Relaxed surfaces of YNiMg3 (Cmcm)

Miller indices refer to the conventional cell with roughly a = 3.7 Å, b = 28.4 Å, c = 4.1 Å. A slab's termination, or an adsorbate's site, needn't be the most stable one. Unless it was free, the lattice is the bulk crystal's, which may come from another functional.

A (081) slab (24 Mg, 8 Ni and 8 Y atoms), relaxed in r2SCAN+rVV10 with the first 18 atoms held:
40
Lattice="3.6184 0 0 -1.8092 21.9065 0 0 0 25.9501" pbc="T T F"
Mg 0 7.309 11.115
Y 1.809 4.497 11.188
Mg 1.809 9.843 11.316
Mg 0 12.396 11.499
Mg 1.809 14.918 11.713
Mg 0 17.471 11.896
Y 1.809 0.911 12.025
Mg 1.809 20.005 12.098
Ni 0 2.839 12.824
Ni 0 5.271 13.126
Y 1.809 7.2 13.926
Mg 0 10.012 13.853
Mg 1.809 12.546 14.055
Mg 0 15.099 14.237
Mg 1.809 17.621 14.451
Mg 0 20.175 14.634
Mg 0 0.802 14.836
Y 1.809 3.614 14.763
Ni 1.809 21.62 7.763
Y 1.809 1.684 8.496
Mg 0 4.67 8.459
Mg 1.809 7.237 8.644
Mg 0 9.804 8.778
Mg 1.809 12.332 8.988
Mg 0 14.834 9.198
Y 0 20.134 9.244
Mg 1.809 17.283 9.378
Ni 0 0.081 10.106
Ni 0 2.569 10.347
Ni 0 5.542 15.603
Ni 0 8.029 15.844
Mg 0 12.734 16.572
Y 1.809 9.883 16.706
Mg 1.809 15.183 16.752
Mg 0 17.685 16.963
Mg 1.809 20.213 17.172
Mg 1.809 0.873 17.306
Mg 0 3.441 17.491
Y 1.809 6.426 17.455
Ni 0 8.397 18.187

A (0 10 1) slab (30 Mg, 10 Ni and 10 Y atoms), relaxed in r2SCAN+rVV10 with the first 20 atoms held:
50
Lattice="3.6184 0 0 -1.8092 24.7619 0 0 0 27.3803" pbc="T T F"
Y 1.809 1.254 11.882
Mg 0 20.688 12.345
Mg 1.809 23.229 12.266
Mg 1.809 18.13 12.446
Ni 0 3.259 12.463
Ni 0 5.71 12.495
Mg 0 15.601 12.512
Mg 1.809 13.043 12.613
Mg 0 10.502 12.692
Y 1.809 7.715 13.076
Y 1.809 4.244 14.304
Mg 0 1.457 14.688
Mg 0 23.678 14.767
Ni 0 6.249 14.886
Ni 0 8.7 14.917
Mg 0 18.59 14.934
Mg 1.809 21.12 14.868
Mg 1.809 16.032 15.035
Mg 0 13.492 15.115
Y 1.809 10.705 15.498
Mg 1.809 7.191 7.811
Ni 1.809 24.362 7.782
Mg 0 4.606 7.922
Mg 0 9.731 7.89
Y 1.809 1.637 8.295
Y 0 23.033 9.412
Mg 0 17.712 9.949
Mg 1.809 20.19 9.853
Ni 0 2.725 10.036
Mg 0 12.597 9.976
Mg 1.809 15.172 10.017
Ni 0 0.211 10.071
Mg 0 7.502 10.312
Mg 1.809 10.068 10.304
Y 1.809 4.722 10.66
Y 1.809 7.237 16.72
Mg 1.809 1.891 17.076
Mg 0 4.457 17.069
Ni 0 9.234 17.344
Ni 0 11.748 17.309
Mg 1.809 19.009 17.431
Mg 0 21.548 17.363
Mg 1.809 24.124 17.405
Mg 0 16.531 17.527
Y 1.809 13.688 17.968
Y 1.809 10.321 19.085
Mg 0 2.227 19.491
Mg 0 7.352 19.459
Mg 1.809 4.768 19.569
Ni 0 12.359 19.598
